Relaxed structures from a DFT study of the etch step (*Si)2(*SiF)SnF + HF(g) → (*Si)2SnF2 + *SiHF (HF breaking the Sn-Si dimer bond; Sn in place of the reacting Si atom) on Si(100)-(2×1), with one F on each dimer atom

They can include metastable forms, forms that only their symmetry keeps from distorting, and reference structures, such as a clean host or a free molecule. Many lattices were held, and may come from another functional. Learned potentials proposed many of the starting structures, and made any amorphous part.

A slab (8 F, 16 H, 55 Si and 1 Sn atoms), relaxed in r2SCAN+rVV10 with the first 32 atoms held:
80
Lattice="10.8715 0 0 0 10.8715 0 0 0 27.5" pbc="T T F"
H 0.806 0.806 6.004
H 6.24 0.804 6
H 1.912 1.912 6.004
H 7.35 1.914 6
H 3.523 3.523 6.004
H 8.957 3.522 6
H 4.63 4.63 6.004
H 10.068 4.632 6
H 0.804 6.24 6
H 6.241 6.241 6.004
H 1.914 7.35 6
H 7.348 7.348 6.004
H 3.522 8.957 6
H 8.959 8.959 6.004
H 4.632 10.068 6
H 10.066 10.066 6.004
Si 0 0 6.927
Si 5.436 0 6.927
Si 2.718 2.718 6.927
Si 8.154 2.718 6.927
Si 0 5.436 6.927
Si 5.436 5.436 6.927
Si 2.718 8.154 6.927
Si 8.154 8.154 6.927
Si 4.077 1.359 8.286
Si 9.513 1.359 8.286
Si 1.359 4.077 8.286
Si 6.795 4.077 8.286
Si 4.077 6.795 8.286
Si 9.513 6.795 8.286
Si 1.359 9.513 8.286
Si 6.795 9.513 8.286
Si 8.132 0.021 9.64
Si 5.448 2.705 9.648
Si 10.86 2.734 9.641
Si 8.17 5.417 9.636
Si 2.699 5.454 9.643
Si 0.023 8.13 9.642
Si 5.42 8.166 9.642
Si 2.737 10.856 9.636
Si 1.37 1.361 10.936
Si 4.069 4.083 10.947
Si 6.795 6.786 10.936
Si 9.513 9.51 10.921
Si 9.511 4.076 11.048
Si 4.077 9.515 11.048
Si 6.79 1.363 11.064
Si 1.363 6.791 11.071
Si 10.87 10.87 12.246
Si 2.712 2.726 12.281
Si 5.429 5.44 12.277
Si 8.155 8.155 12.251
Si 8.16 2.722 12.444
Si 10.852 5.436 12.445
Si 2.717 8.174 12.444
Si 5.431 10.866 12.445
Si 9.55 1.286 13.709
Si 4.024 1.396 13.728
Si 1.313 3.968 13.717
Si 6.758 4.129 13.726
Si 4.187 6.84 13.712
Si 9.456 6.853 13.72
Si 6.867 9.477 13.713
Si 1.299 9.57 13.718
Si 2.207 0.495 14.93
Si 0.459 2.17 14.93
Si 7.657 5.945 14.93
Si 5.981 7.693 14.929
Si 10.368 8.657 14.924
Si 8.657 10.369 14.919
Si 5.096 3.06 14.994
Sn 3.233 4.924 15.13
F 2.595 0.109 16.436
F 5.642 2.522 16.398
F 0.077 2.56 16.436
F 8.041 5.553 16.435
F 5.584 8.067 16.435
F 10.756 8.27 16.429
F 8.266 10.762 16.422
F 2.696 5.464 16.907

A slab (9 F, 17 H, 55 Si and 1 Sn atoms), relaxed in r2SCAN+rVV10 with the first 32 atoms held:
82
Lattice="10.8715 0 0 0 10.8715 0 0 0 27.5" pbc="T T F"
H 0.806 0.806 6.004
H 6.24 0.804 6
H 1.912 1.912 6.004
H 7.35 1.914 6
H 3.523 3.523 6.004
H 8.957 3.522 6
H 4.63 4.63 6.004
H 10.068 4.632 6
H 0.804 6.24 6
H 6.241 6.241 6.004
H 1.914 7.35 6
H 7.348 7.348 6.004
H 3.522 8.957 6
H 8.959 8.959 6.004
H 4.632 10.068 6
H 10.066 10.066 6.004
Si 0 0 6.927
Si 5.436 0 6.927
Si 2.718 2.718 6.927
Si 8.154 2.718 6.927
Si 0 5.436 6.927
Si 5.436 5.436 6.927
Si 2.718 8.154 6.927
Si 8.154 8.154 6.927
Si 4.077 1.359 8.286
Si 9.513 1.359 8.286
Si 1.359 4.077 8.286
Si 6.795 4.077 8.286
Si 4.077 6.795 8.286
Si 9.513 6.795 8.286
Si 1.359 9.513 8.286
Si 6.795 9.513 8.286
Si 8.131 0.024 9.64
Si 10.859 2.734 9.641
Si 8.166 5.418 9.635
Si 2.703 5.452 9.646
Si 0.027 8.129 9.642
Si 5.42 8.165 9.641
Si 2.738 10.853 9.635
Si 5.448 2.707 9.65
Si 1.373 1.36 10.933
Si 6.792 6.785 10.937
Si 9.516 9.514 10.914
Si 4.075 4.085 10.956
Si 9.504 4.075 11.045
Si 4.077 9.511 11.049
Si 6.79 1.363 11.066
Si 1.369 6.789 11.072
Si 0 0 12.243
Si 8.159 8.157 12.237
Si 2.717 2.72 12.282
Si 5.43 5.447 12.295
Si 8.155 2.725 12.45
Si 10.849 5.433 12.433
Si 5.433 10.858 12.444
Si 2.725 8.169 12.454
Si 9.549 1.285 13.706
Si 4.027 1.383 13.732
Si 1.306 3.965 13.702
Si 6.758 4.134 13.745
Si 4.195 6.845 13.745
Si 9.456 6.854 13.703
Si 6.871 9.467 13.704
Si 1.298 9.568 13.714
Si 2.202 0.492 14.928
Si 0.459 2.171 14.923
Si 7.683 5.944 14.944
Si 10.368 8.653 14.914
Si 8.658 10.365 14.909
Si 5.069 3.07 14.985
Si 6.003 7.697 14.955
Sn 3.209 4.919 15.127
F 2.585 0.105 16.437
F 0.082 2.564 16.432
F 5.584 2.58 16.433
F 8.184 5.542 16.414
F 5.619 8.144 16.443
F 10.753 8.265 16.421
F 8.262 10.765 16.412
F 2.566 5.341 16.904
F 5.483 5.331 17.072
H 5.646 4.637 17.664

A slab (9 F, 17 H, 55 Si and 1 Sn atoms), relaxed in r2SCAN+rVV10 with the first 32 atoms held:
82
Lattice="10.8715 0 0 0 10.8715 0 0 0 27.5" pbc="T T F"
H 0.806 0.806 6.004
H 6.24 0.804 6
H 1.912 1.912 6.004
H 7.35 1.914 6
H 3.523 3.523 6.004
H 8.957 3.522 6
H 4.63 4.63 6.004
H 10.068 4.632 6
H 0.804 6.24 6
H 6.241 6.241 6.004
H 1.914 7.35 6
H 7.348 7.348 6.004
H 3.522 8.957 6
H 8.959 8.959 6.004
H 4.632 10.068 6
H 10.066 10.066 6.004
Si 0 0 6.927
Si 5.436 0 6.927
Si 2.718 2.718 6.927
Si 8.154 2.718 6.927
Si 0 5.436 6.927
Si 5.436 5.436 6.927
Si 2.718 8.154 6.927
Si 8.154 8.154 6.927
Si 4.077 1.359 8.286
Si 9.513 1.359 8.286
Si 1.359 4.077 8.286
Si 6.795 4.077 8.286
Si 4.077 6.795 8.286
Si 9.513 6.795 8.286
Si 1.359 9.513 8.286
Si 6.795 9.513 8.286
Si 8.132 0.023 9.64
Si 5.448 2.707 9.649
Si 10.86 2.733 9.641
Si 8.166 5.418 9.635
Si 2.702 5.453 9.645
Si 0.026 8.13 9.641
Si 5.419 8.166 9.64
Si 2.737 10.854 9.636
Si 1.372 1.36 10.934
Si 6.79 6.786 10.937
Si 9.516 9.512 10.916
Si 4.072 4.085 10.952
Si 9.506 4.075 11.044
Si 4.077 9.512 11.049
Si 6.789 1.363 11.065
Si 1.368 6.791 11.072
Si 8.157 8.157 12.239
Si 0.001 10.87 12.244
Si 2.715 2.723 12.281
Si 5.425 5.447 12.29
Si 8.155 2.725 12.447
Si 10.851 5.433 12.434
Si 5.432 10.861 12.444
Si 2.723 8.171 12.454
Si 9.549 1.286 13.705
Si 4.028 1.389 13.73
Si 1.312 3.97 13.704
Si 6.755 4.134 13.734
Si 4.188 6.841 13.742
Si 9.458 6.856 13.704
Si 6.87 9.469 13.705
Si 1.301 9.572 13.72
Si 2.203 0.501 14.931
Si 0.455 2.179 14.922
Si 7.676 5.945 14.935
Si 5.997 7.696 14.946
Si 10.367 8.655 14.917
Si 8.656 10.368 14.911
Si 5.077 3.069 14.986
Sn 3.211 4.919 15.142
F 2.594 0.119 16.438
F 0.063 2.574 16.426
F 5.623 2.568 16.417
F 8.155 5.532 16.412
F 5.609 8.137 16.436
F 10.749 8.262 16.422
F 8.259 10.766 16.414
F 2.541 5.375 16.898
F 5.479 5.33 17.112
H 5.891 4.679 17.627

A slab (9 F, 17 H, 55 Si and 1 Sn atoms), relaxed in r2SCAN+rVV10 with the first 32 atoms held:
82
Lattice="10.8715 0 0 0 10.8715 0 0 0 27.5" pbc="T T F"
H 0.806 0.806 6.004
H 6.24 0.804 6
H 1.912 1.912 6.004
H 7.35 1.914 6
H 3.523 3.523 6.004
H 8.957 3.522 6
H 4.63 4.63 6.004
H 10.068 4.632 6
H 0.804 6.24 6
H 6.241 6.241 6.004
H 1.914 7.35 6
H 7.348 7.348 6.004
H 3.522 8.957 6
H 8.959 8.959 6.004
H 4.632 10.068 6
H 10.066 10.066 6.004
Si 0 0 6.927
Si 5.436 0 6.927
Si 2.718 2.718 6.927
Si 8.154 2.718 6.927
Si 0 5.436 6.927
Si 5.436 5.436 6.927
Si 2.718 8.154 6.927
Si 8.154 8.154 6.927
Si 4.077 1.359 8.286
Si 9.513 1.359 8.286
Si 1.359 4.077 8.286
Si 6.795 4.077 8.286
Si 4.077 6.795 8.286
Si 9.513 6.795 8.286
Si 1.359 9.513 8.286
Si 6.795 9.513 8.286
Si 8.131 0.022 9.64
Si 5.446 2.706 9.648
Si 10.861 2.734 9.641
Si 8.172 5.417 9.636
Si 2.7 5.452 9.644
Si 0.024 8.128 9.641
Si 5.42 8.167 9.642
Si 2.737 10.857 9.636
Si 1.371 1.362 10.938
Si 6.795 6.784 10.933
Si 9.513 9.508 10.916
Si 4.069 4.082 10.95
Si 9.514 4.077 11.049
Si 4.076 9.517 11.048
Si 6.788 1.364 11.063
Si 1.363 6.787 11.072
Si 8.155 8.154 12.246
Si 10.87 10.866 12.242
Si 2.709 2.728 12.289
Si 5.431 5.44 12.277
Si 8.16 2.723 12.439
Si 2.722 8.169 12.442
Si 5.428 10.869 12.447
Si 10.856 5.431 12.453
Si 9.547 1.283 13.698
Si 4.024 1.402 13.738
Si 1.322 3.972 13.738
Si 6.759 4.128 13.724
Si 4.185 6.832 13.711
Si 9.454 6.852 13.719
Si 6.866 9.476 13.707
Si 1.296 9.558 13.713
Si 2.19 0.494 14.908
Si 0.446 2.169 14.929
Si 7.654 5.946 14.928
Si 5.978 7.694 14.921
Si 10.363 8.656 14.922
Si 8.655 10.37 14.912
Si 5.104 3.065 15.006
Sn 3.244 4.925 15.157
F 2.567 0.1 16.441
F 0.02 2.521 16.432
F 5.698 2.495 16.379
F 8.039 5.559 16.435
F 5.584 8.082 16.426
F 10.751 8.279 16.43
F 8.265 10.761 16.417
F 2.699 5.61 16.878
F 2.875 2.632 17.154
H 2.865 1.727 17.377

A slab (9 F, 17 H, 55 Si and 1 Sn atoms), relaxed in r2SCAN+rVV10 with the first 32 atoms held:
82
Lattice="10.8715 0 0 0 10.8715 0 0 0 27.5" pbc="T T F"
H 0.806 0.806 6.004
H 6.24 0.804 6
H 1.912 1.912 6.004
H 7.35 1.914 6
H 3.523 3.523 6.004
H 8.957 3.522 6
H 4.63 4.63 6.004
H 10.068 4.632 6
H 0.804 6.24 6
H 6.241 6.241 6.004
H 1.914 7.35 6
H 7.348 7.348 6.004
H 3.522 8.957 6
H 8.959 8.959 6.004
H 4.632 10.068 6
H 10.066 10.066 6.004
Si 0 0 6.927
Si 5.436 0 6.927
Si 2.718 2.718 6.927
Si 8.154 2.718 6.927
Si 0 5.436 6.927
Si 5.436 5.436 6.927
Si 2.718 8.154 6.927
Si 8.154 8.154 6.927
Si 4.077 1.359 8.286
Si 9.513 1.359 8.286
Si 1.359 4.077 8.286
Si 6.795 4.077 8.286
Si 4.077 6.795 8.286
Si 9.513 6.795 8.286
Si 1.359 9.513 8.286
Si 6.795 9.513 8.286
Si 8.137 0.016 9.647
Si 5.455 2.698 9.644
Si 10.864 2.732 9.64
Si 8.164 5.422 9.633
Si 2.694 5.459 9.641
Si 5.422 8.162 9.64
Si 2.731 10.862 9.633
Si 0.021 8.132 9.65
Si 1.368 1.361 10.947
Si 4.071 4.082 10.926
Si 6.793 6.786 10.946
Si 9.514 9.509 10.941
Si 9.509 4.08 11.03
Si 4.073 9.517 11.03
Si 6.794 1.36 11.068
Si 1.365 6.789 11.08
Si 0.006 -0.001 12.271
Si 2.74 2.728 12.272
Si 5.426 5.413 12.271
Si 8.153 8.146 12.272
Si 8.172 2.733 12.433
Si 10.834 5.434 12.442
Si 2.72 8.192 12.442
Si 5.422 10.853 12.432
Si 9.537 1.287 13.718
Si 4.016 1.384 13.71
Si 1.277 3.902 13.674
Si 6.768 4.136 13.711
Si 4.251 6.877 13.673
Si 6.865 9.488 13.72
Si 1.29 9.557 13.749
Si 9.467 6.86 13.75
Si 2.214 0.479 14.941
Si 7.672 5.937 14.942
Si 8.657 10.367 14.922
Si 0.449 2.138 14.952
Si 5.443 2.708 15.018
Si 6.014 7.703 14.953
Si 10.359 8.664 14.967
Sn 2.654 5.5 15.111
F 1.287 6.865 15.465
F 6.462 1.688 15.733
H 4.699 3.453 16.068
F 2.637 0.115 16.443
F 0.088 2.594 16.444
F 8.037 5.514 16.444
F 5.557 8.062 16.444
F 10.535 8.488 16.544
F 8.327 10.699 16.452
F 3.117 5.043 16.919

A slab (9 F, 17 H, 55 Si and 1 Sn atoms), relaxed in r2SCAN+rVV10 with the first 32 atoms held:
82
Lattice="10.8715 0 0 0 10.8715 0 0 0 27.5" pbc="T T F"
H 0.806 0.806 6.004
H 6.24 0.804 6
H 1.912 1.912 6.004
H 7.35 1.914 6
H 3.523 3.523 6.004
H 8.958 3.522 6
H 4.63 4.63 6.004
H 10.068 4.632 6
H 0.804 6.24 6
H 6.241 6.241 6.004
H 7.348 7.348 6.004
H 1.914 7.35 6
H 3.522 8.958 6
H 8.959 8.959 6.004
H 4.632 10.068 6
H 10.066 10.066 6.004
Si 0 0 6.927
Si 5.436 0 6.927
Si 2.718 2.718 6.927
Si 8.154 2.718 6.927
Si 0 5.436 6.927
Si 5.436 5.436 6.927
Si 2.718 8.154 6.927
Si 8.154 8.154 6.927
Si 4.077 1.359 8.286
Si 9.513 1.359 8.286
Si 1.359 4.077 8.286
Si 6.795 4.077 8.286
Si 4.077 6.795 8.286
Si 9.513 6.795 8.286
Si 1.359 9.513 8.286
Si 6.795 9.513 8.286
Si 8.137 0.017 9.646
Si 5.455 2.699 9.644
Si 10.864 2.733 9.64
Si 8.164 5.423 9.632
Si 2.695 5.459 9.641
Si 5.422 8.162 9.64
Si 2.732 10.862 9.633
Si 0.022 8.132 9.65
Si 1.369 1.361 10.946
Si 4.071 4.082 10.927
Si 6.793 6.786 10.946
Si 9.514 9.509 10.94
Si 9.509 4.081 11.03
Si 4.073 9.517 11.03
Si 6.795 1.36 11.068
Si 1.366 6.789 11.081
Si 0.006 0 12.268
Si 2.741 2.727 12.273
Si 5.427 5.412 12.272
Si 8.153 8.147 12.27
Si 8.173 2.733 12.432
Si 10.834 5.434 12.442
Si 2.72 8.192 12.443
Si 5.422 10.853 12.432
Si 9.538 1.289 13.716
Si 4.019 1.384 13.713
Si 1.277 3.902 13.674
Si 6.77 4.134 13.712
Si 4.253 6.877 13.675
Si 9.467 6.862 13.749
Si 6.865 9.488 13.718
Si 1.29 9.558 13.747
Si 2.215 0.478 14.94
Si 7.675 5.937 14.94
Si 8.657 10.37 14.919
Si 0.45 2.138 14.952
Si 5.425 2.729 15.023
Si 6.017 7.703 14.953
Si 10.359 8.666 14.967
Sn 2.652 5.503 15.111
F 1.281 6.874 15.435
F 6.418 1.734 15.804
H 4.648 3.507 16.025
F 2.635 0.109 16.442
F 0.088 2.592 16.443
F 8.043 5.514 16.441
F 5.562 8.063 16.445
F 8.318 10.711 16.445
F 10.537 8.489 16.544
F 3.08 5.073 16.933
